Relaxed structures from a DFT study of MoOI2 adsorbed on Si-terminated hexagonal MoSi2(10-11)

They can include metastable forms and reference structures, such as a clean host or a free molecule. Learned potentials proposed many of the starting structures, and made any amorphous part.

A slab (I2Mo19OSi42), relaxed in rev-vdW-DF2 with the first 27 atoms held:
64
Lattice="10.3614 0 0 -1.1248 10.3002 0 0 0 22.5" pbc="T T F"
Si 4.466 0.665 6
Si 9.451 2.389 6.018
Si 7.545 4.098 6
Si 2.169 5.822 6.018
Si 0.262 7.532 6
Si 5.248 9.255 6.018
Si 1.502 1.751 6.596
Si 4.58 5.184 6.596
Si 7.659 8.617 6.596
Si 7.383 1.099 7.139
Mo 5.476 2.832 7.148
Si 0.1 4.532 7.139
Mo 8.555 6.265 7.148
Si 3.179 7.965 7.139
Mo 1.273 9.699 7.148
Mo 9.818 0.487 7.717
Mo 2.536 3.92 7.717
Mo 5.614 7.354 7.717
Si 3.408 1.566 8.296
Mo 8.417 3.292 8.287
Si 6.487 4.999 8.296
Mo 1.134 6.726 8.287
Si -0.796 8.433 8.296
Mo 4.213 10.159 8.287
Si 0.491 2.657 8.839
Si 3.57 6.09 8.839
Si 6.649 9.524 8.839
Si 1.392 0.369 9.37
Si 6.362 2.09 9.424
Si 4.461 3.807 9.382
Si 9.445 5.548 9.441
Si 7.539 7.23 9.386
Si 2.169 8.973 9.425
Si 8.767 1.463 10.081
Si 1.468 4.921 10.086
Si 4.585 8.357 10.081
Mo 2.298 2.562 10.516
Mo 5.459 5.99 10.501
Mo 8.507 9.395 10.473
Si 4.264 0.835 10.582
Si 7.314 4.228 10.553
Si 0.082 7.697 10.558
Mo 6.723 0.2 11.209
Mo 9.76 3.614 11.184
Mo 2.54 7.059 11.159
Mo 5.22 3.037 11.621
Mo 1.064 9.899 11.599
Mo 8.397 6.516 11.691
Si 0.305 1.239 11.838
Si 6.468 8.146 11.806
Si 3.272 4.67 11.875
Si 3.472 9.329 12.255
Si 7.61 2.422 12.37
Si 0.582 6.151 12.405
Si 8.787 0.02 12.827
Si 9.394 8.664 12.831
Si 3.183 1.692 12.851
Si 5.914 5.006 12.93
Si 4.567 6.932 12.855
Si 1.426 3.419 12.953
O 7.521 5.441 13.348
Mo 9.393 4.67 13.48
I 8.2 2.625 15.07
I 0.276 5.775 15.667

A slab (I2Mo19OSi42), relaxed in rev-vdW-DF2 with the first 27 atoms held:
64
Lattice="10.3614 0 0 -1.1248 10.3002 0 0 0 22.5" pbc="T T F"
Si 4.466 0.665 6
Si 9.451 2.389 6.018
Si 7.545 4.098 6
Si 2.169 5.822 6.018
Si 0.262 7.532 6
Si 5.248 9.255 6.018
Si 1.502 1.751 6.596
Si 4.58 5.184 6.596
Si 7.659 8.617 6.596
Si 7.383 1.099 7.139
Mo 5.476 2.832 7.148
Si 0.1 4.532 7.139
Mo 8.555 6.265 7.148
Si 3.179 7.965 7.139
Mo 1.273 9.699 7.148
Mo 9.818 0.487 7.717
Mo 2.536 3.92 7.717
Mo 5.614 7.354 7.717
Si 3.408 1.566 8.296
Mo 8.417 3.292 8.287
Si 6.487 4.999 8.296
Mo 1.134 6.726 8.287
Si -0.796 8.433 8.296
Mo 4.213 10.159 8.287
Si 0.491 2.657 8.839
Si 3.57 6.09 8.839
Si 6.649 9.524 8.839
Si 1.392 0.37 9.37
Si 6.362 2.089 9.424
Si 4.461 3.807 9.382
Si 9.446 5.549 9.441
Si 7.539 7.23 9.386
Si 2.169 8.973 9.425
Si 8.766 1.463 10.081
Si 1.467 4.921 10.086
Si 4.585 8.357 10.081
Mo 2.298 2.562 10.517
Mo 5.459 5.99 10.501
Mo 8.507 9.395 10.473
Si 4.265 0.836 10.583
Si 7.314 4.228 10.552
Si 0.083 7.697 10.558
Mo 6.723 0.2 11.209
Mo 9.76 3.613 11.183
Mo 2.54 7.059 11.158
Mo 5.221 3.038 11.621
Mo 1.064 9.899 11.599
Mo 8.399 6.515 11.691
Si 0.305 1.238 11.837
Si 6.469 8.146 11.806
Si 3.273 4.67 11.874
Si 3.472 9.329 12.255
Si 7.611 2.423 12.371
Si 0.584 6.152 12.407
Si 8.788 0.02 12.828
Si 9.394 8.663 12.832
Si 3.183 1.692 12.852
Si 5.915 5.007 12.931
Si 4.567 6.933 12.855
Si 1.425 3.418 12.953
O 7.521 5.442 13.349
Mo 9.394 4.669 13.477
I 8.204 2.624 15.073
I 0.269 5.797 15.659

A slab (I2Mo19OSi42), relaxed in rev-vdW-DF2 with the first 27 atoms held:
64
Lattice="10.3614 0 0 -1.1248 10.3002 0 0 0 22.5" pbc="T T F"
Si 4.466 0.665 6
Si 9.451 2.389 6.018
Si 7.545 4.098 6
Si 2.169 5.822 6.018
Si 0.262 7.532 6
Si 5.248 9.255 6.018
Si 1.502 1.751 6.596
Si 4.58 5.184 6.596
Si 7.659 8.617 6.596
Si 7.383 1.099 7.139
Mo 5.476 2.832 7.148
Si 0.1 4.532 7.139
Mo 8.555 6.265 7.148
Si 3.179 7.965 7.139
Mo 1.273 9.699 7.148
Mo 9.818 0.487 7.717
Mo 2.536 3.92 7.717
Mo 5.614 7.354 7.717
Si 3.408 1.566 8.296
Mo 8.417 3.292 8.287
Si 6.487 4.999 8.296
Mo 1.134 6.726 8.287
Si -0.796 8.433 8.296
Mo 4.213 10.159 8.287
Si 0.491 2.657 8.839
Si 3.57 6.09 8.839
Si 6.649 9.524 8.839
Si 1.389 0.373 9.38
Si 6.349 2.123 9.407
Si 4.457 3.812 9.389
Si 9.451 5.517 9.418
Si 7.554 7.231 9.366
Si 2.162 8.978 9.43
Si 8.757 1.456 10.069
Si 1.495 4.894 10.062
Si 4.538 8.347 10.075
Mo 2.35 2.546 10.468
Si 7.391 4.233 10.529
Mo 5.418 5.99 10.544
Si 0.102 7.686 10.508
Si 4.252 0.808 10.609
Mo 8.49 9.394 10.576
Mo 6.659 0.222 11.052
Mo 9.813 3.59 11.204
Mo 2.496 7.027 11.165
Mo 5.261 3.057 11.626
Mo 8.387 6.433 11.576
Mo 1.049 9.913 11.621
Si 3.359 4.674 11.826
Si 6.519 8.149 11.761
Si 0.285 1.223 11.853
Si 7.675 2.374 12.233
Si 0.405 5.853 12.22
Si 3.455 9.303 12.389
Si 6.567 5.009 12.73
Si 4.463 7.028 12.731
Si 8.489 0.045 12.806
Si 3.228 1.699 12.834
Si 1.485 3.365 12.831
Si -0.726 8.4 12.817
Mo 5.462 9.109 13.834
O 5.063 7.186 14.274
I 8.356 8.616 15.207
I 5.918 0.911 15.324

A slab (I2Mo19OSi42), relaxed in rev-vdW-DF2 with the first 27 atoms held:
64
Lattice="10.3614 0 0 -1.1248 10.3002 0 0 0 22.5" pbc="T T F"
Si 4.466 0.665 6
Si 9.451 2.389 6.018
Si 7.545 4.098 6
Si 2.169 5.822 6.018
Si 0.262 7.532 6
Si 5.248 9.255 6.018
Si 1.502 1.751 6.596
Si 4.58 5.184 6.596
Si 7.659 8.617 6.596
Si 7.383 1.099 7.139
Mo 5.476 2.832 7.148
Si 0.1 4.532 7.139
Mo 8.555 6.265 7.148
Si 3.179 7.965 7.139
Mo 1.273 9.699 7.148
Mo 9.818 0.487 7.717
Mo 2.536 3.92 7.717
Mo 5.614 7.354 7.717
Si 3.408 1.566 8.296
Mo 8.417 3.292 8.287
Si 6.487 4.999 8.296
Mo 1.134 6.726 8.287
Si -0.796 8.433 8.296
Mo 4.213 10.159 8.287
Si 0.491 2.657 8.839
Si 3.57 6.09 8.839
Si 6.649 9.524 8.839
Si 1.383 0.374 9.382
Si 6.367 2.115 9.441
Si 4.46 3.797 9.386
Si 9.452 5.539 9.424
Si 7.55 7.236 9.37
Si 2.159 8.957 9.424
Si 8.75 1.487 10.086
Si 1.506 4.923 10.081
Si 4.563 8.329 10.081
Mo 2.38 2.556 10.5
Mo 5.428 5.961 10.473
Mo 8.456 9.428 10.516
Si 4.236 0.795 10.552
Si 7.365 4.263 10.558
Si 0.061 7.702 10.582
Mo 6.681 0.178 11.183
Mo 9.823 3.626 11.159
Mo 2.52 7.067 11.209
Mo 8.346 6.466 11.599
Mo 1.017 9.904 11.621
Mo 5.319 3.082 11.691
Si 3.39 4.712 11.805
Si 6.463 8.105 11.838
Si 0.194 1.237 11.874
Si 0.393 5.896 12.255
Si 7.866 2.718 12.405
Si 3.407 9.289 12.369
Si 6.316 5.229 12.831
Si 4.584 6.886 12.827
Si 2.837 1.573 12.93
Si 1.489 3.499 12.855
Si 9.341 8.559 12.851
Si 7.582 10.285 12.953
O 4.443 2.01 13.35
Mo 6.316 1.235 13.478
I 4.002 9.492 15.073
I 7.557 2.357 15.663

A slab (I2Mo19OSi42), relaxed in rev-vdW-DF2 with the first 27 atoms held:
64
Lattice="10.3614 0 0 -1.1248 10.3002 0 0 0 22.5" pbc="T T F"
Si 4.466 0.665 6
Si 9.451 2.389 6.018
Si 7.545 4.098 6
Si 2.169 5.822 6.018
Si 0.262 7.532 6
Si 5.248 9.255 6.018
Si 1.502 1.751 6.596
Si 4.58 5.184 6.596
Si 7.659 8.617 6.596
Si 7.383 1.099 7.139
Mo 5.476 2.832 7.148
Si 0.1 4.532 7.139
Mo 8.555 6.265 7.148
Si 3.179 7.965 7.139
Mo 1.273 9.699 7.148
Mo 9.818 0.487 7.717
Mo 2.536 3.92 7.717
Mo 5.614 7.354 7.717
Si 3.408 1.566 8.296
Mo 8.417 3.292 8.287
Si 6.487 4.999 8.296
Mo 1.134 6.726 8.287
Si -0.796 8.433 8.296
Mo 4.213 10.159 8.287
Si 0.491 2.657 8.839
Si 3.57 6.09 8.839
Si 6.649 9.524 8.839
Si 1.397 0.381 9.385
Si 6.376 2.103 9.425
Si 4.475 3.787 9.391
Si 9.425 5.532 9.423
Si 7.541 7.232 9.363
Si 2.168 8.97 9.39
Si 8.771 1.47 10.058
Si 1.472 4.896 10.069
Si 4.579 8.338 10.058
Mo 5.412 5.973 10.484
Mo 8.512 9.412 10.482
Si 4.288 0.795 10.557
Mo 2.396 2.56 10.556
Si 7.341 4.259 10.597
Si 0.05 7.673 10.574
Mo 2.495 7.123 11.099
Mo 6.731 0.173 11.153
Mo 9.775 3.62 11.166
Mo 8.313 6.484 11.59
Mo 1.062 9.849 11.613
Mo 5.292 3.014 11.701
Si 3.39 4.831 11.675
Si 0.229 1.161 11.829
Si 6.482 8.143 11.827
Si 7.702 2.386 12.236
Si 3.515 9.222 12.211
Si 0.288 5.873 12.292
Si 1.121 3.357 12.837
Si 4.577 6.876 12.842
Si 9.331 8.549 12.824
Si 8.767 -0.001 12.889
Si 6.322 5.178 12.862
Si 2.984 1.341 13.004
O 4.551 1.955 13.348
Mo 3.267 3.598 13.747
I 1.509 5.767 14.743
I 4.241 3.67 16.244
